Relaxed surfaces of FeH2Ti2 (I4/mmm)

Miller indices refer to the conventional cell with roughly a = 3.0 Å, c = 10.2 Å. A slab's termination, or an adsorbate's site, needn't be the most stable one. Unless it was free, the lattice is the bulk crystal's, which may come from another functional.

A (103) slab (8 Fe, 16 H and 16 Ti atoms), relaxed in r2SCAN:
40
Lattice="3.0699 0 0 0 13.8567 0 0 0 22.728" pbc="T T F"
H 1.535 1.929 7.079
H 0 8.858 7.079
Ti 1.535 0.041 7.792
Ti 0 6.97 7.792
Fe 1.535 4.898 8.029
Fe 0 11.826 8.029
Ti 0 2.77 8.074
Ti 1.535 9.698 8.074
H 0 0.899 8.421
H 1.535 7.827 8.421
H 0 6.806 9.627
H 1.535 13.734 9.627
Ti 0 4.942 10.053
Ti 1.535 11.87 10.053
Fe 1.535 2.802 10.194
Fe 0 9.73 10.194
Ti 0 0.735 10.353
Ti 1.535 7.663 10.353
H 1.535 5.808 10.788
H 0 12.736 10.788
H 0 4.775 11.94
H 1.535 11.703 11.94
Ti 0 2.92 12.375
Ti 1.535 9.848 12.375
Fe 1.535 0.853 12.534
Fe 0 7.781 12.534
Ti 1.535 5.642 12.675
Ti 0 12.57 12.675
H 1.535 3.778 13.101
H 0 10.706 13.101
H 0 2.756 14.307
H 1.535 9.684 14.307
Ti 0 0.885 14.654
Fe 0 5.685 14.699
Ti 1.535 7.813 14.654
Fe 1.535 12.614 14.699
Ti 1.535 3.614 14.936
Ti 0 10.542 14.936
H 1.535 1.726 15.649
H 0 8.654 15.649

A (103) slab with Cl added as an adsorbate (1 Cl, 16 Fe, 32 H and 32 Ti atoms, net moment 0.4 μB), relaxed in r2SCAN with the first 40 atoms held:
81
Lattice="6.1398 0 0 0 13.8567 0 0 0 22.728" pbc="T T F"
H 1.535 1.929 5.829
H 4.605 1.929 5.829
H 0 8.858 5.829
H 3.07 8.858 5.829
Ti 1.535 0.041 6.542
Ti 4.605 0.041 6.542
Ti 0 6.97 6.542
Ti 3.07 6.97 6.542
Ti 0 2.77 6.824
Ti 3.07 2.77 6.824
Fe 1.535 4.898 6.779
Fe 4.605 4.898 6.779
Ti 1.535 9.698 6.824
Ti 4.605 9.698 6.824
Fe 0 11.826 6.779
Fe 3.07 11.826 6.779
H 0 0.899 7.171
H 3.07 0.899 7.171
H 1.535 7.827 7.171
H 4.605 7.827 7.171
H 0 6.806 8.377
H 3.07 6.806 8.377
H 1.535 13.734 8.377
H 4.605 13.734 8.377
Ti 0 4.942 8.803
Ti 3.07 4.942 8.803
Ti 1.535 11.87 8.803
Ti 4.605 11.87 8.803
Fe 1.535 2.802 8.944
Fe 4.605 2.802 8.944
Fe 0 9.73 8.944
Fe 3.07 9.73 8.944
Ti 0 0.735 9.103
Ti 3.07 0.735 9.103
Ti 1.535 7.663 9.103
Ti 4.605 7.663 9.103
H 1.535 5.808 9.538
H 4.605 5.808 9.538
H 0 12.736 9.538
H 3.07 12.736 9.538
H 3.072 4.771 10.688
H 6.138 4.771 10.688
H 1.535 11.694 10.692
H 4.605 11.702 10.692
Ti 3.073 2.919 11.124
Ti 6.137 2.919 11.124
Ti 1.535 9.847 11.14
Ti 4.605 9.848 11.122
Fe 1.535 0.848 11.301
Fe 4.605 0.854 11.278
Fe 0.001 7.778 11.278
Fe 3.069 7.778 11.278
Ti 1.535 5.631 11.417
Ti 4.605 5.64 11.422
Ti 0.004 12.565 11.427
Ti 3.066 12.565 11.427
H 1.535 3.771 11.848
H 4.605 3.776 11.849
H 0.001 10.706 11.882
H 3.069 10.706 11.882
H 0 2.757 13.054
H 3.071 2.757 13.054
H 1.535 9.677 13.083
H 4.605 9.664 13.051
Ti 3.074 0.89 13.406
Ti 6.136 0.89 13.406
Fe 3.071 5.676 13.442
Fe 6.138 5.676 13.442
Ti 1.535 7.786 13.382
Ti 4.605 7.805 13.406
Fe 4.605 12.601 13.385
Fe 1.535 12.664 13.464
Ti 1.535 3.612 13.682
Ti 4.605 3.616 13.685
Ti 3.116 10.516 13.726
Ti 6.093 10.516 13.725
H 1.535 1.736 14.402
H 4.605 1.735 14.399
H 3.078 8.622 14.385
H 6.131 8.622 14.385
Cl 1.535 11.265 15.453

A (103) slab with OH added as an adsorbate (16 Fe, 33 H, 1 O and 32 Ti atoms, net moment 0.5 μB), relaxed in r2SCAN with the first 40 atoms held:
82
Lattice="6.1398 0 0 0 13.8567 0 0 0 22.728" pbc="T T F"
H 1.535 1.929 5.829
H 4.605 1.929 5.829
H 0 8.858 5.829
H 3.07 8.858 5.829
Ti 1.535 0.041 6.542
Ti 4.605 0.041 6.542
Ti 0 6.97 6.542
Ti 3.07 6.97 6.542
Ti 0 2.77 6.824
Ti 3.07 2.77 6.824
Fe 1.535 4.898 6.779
Fe 4.605 4.898 6.779
Ti 1.535 9.698 6.824
Ti 4.605 9.698 6.824
Fe 0 11.826 6.779
Fe 3.07 11.826 6.779
H 0 0.899 7.171
H 3.07 0.899 7.171
H 1.535 7.827 7.171
H 4.605 7.827 7.171
H 0 6.806 8.377
H 3.07 6.806 8.377
H 1.535 13.734 8.377
H 4.605 13.734 8.377
Ti 0 4.942 8.803
Ti 3.07 4.942 8.803
Ti 1.535 11.87 8.803
Ti 4.605 11.87 8.803
Fe 1.535 2.802 8.944
Fe 4.605 2.802 8.944
Fe 0 9.73 8.944
Fe 3.07 9.73 8.944
Ti 0 0.735 9.103
Ti 3.07 0.735 9.103
Ti 1.535 7.663 9.103
Ti 4.605 7.663 9.103
H 1.535 5.808 9.538
H 4.605 5.808 9.538
H 0 12.736 9.538
H 3.07 12.736 9.538
H 0 4.768 10.689
H 3.07 4.77 10.69
H 1.537 11.699 10.687
H 4.603 11.699 10.687
Ti 0 2.924 11.135
Ti 3.07 2.917 11.13
Ti 1.537 9.847 11.126
Ti 4.603 9.847 11.126
Fe 1.536 0.846 11.28
Fe 4.604 0.846 11.28
Fe 0 7.771 11.304
Fe 3.07 7.778 11.286
Ti 1.533 5.638 11.418
Ti 4.607 5.638 11.418
Ti 0 12.557 11.417
Ti 3.07 12.568 11.424
H 0 10.698 11.85
H 3.07 10.702 11.847
H 1.536 3.777 11.877
H 4.604 3.777 11.877
H 0 2.732 13.034
H 3.07 2.748 13.078
H 1.533 9.677 13.055
H 4.607 9.678 13.055
Ti 0 0.848 13.382
Ti 3.07 0.885 13.412
Fe 0 5.745 13.441
Fe 3.07 5.66 13.387
Ti 1.538 7.811 13.41
Ti 4.601 7.811 13.41
Fe 1.543 12.603 13.445
Fe 4.597 12.603 13.445
Ti 1.558 3.612 13.716
Ti 4.582 3.612 13.716
Ti 0 10.538 13.683
Ti 3.07 10.534 13.681
H 1.533 1.712 14.391
H 4.607 1.712 14.391
H 0 8.655 14.411
H 3.07 8.661 14.404
O 0 4.266 14.909
H 0 4.57 15.82
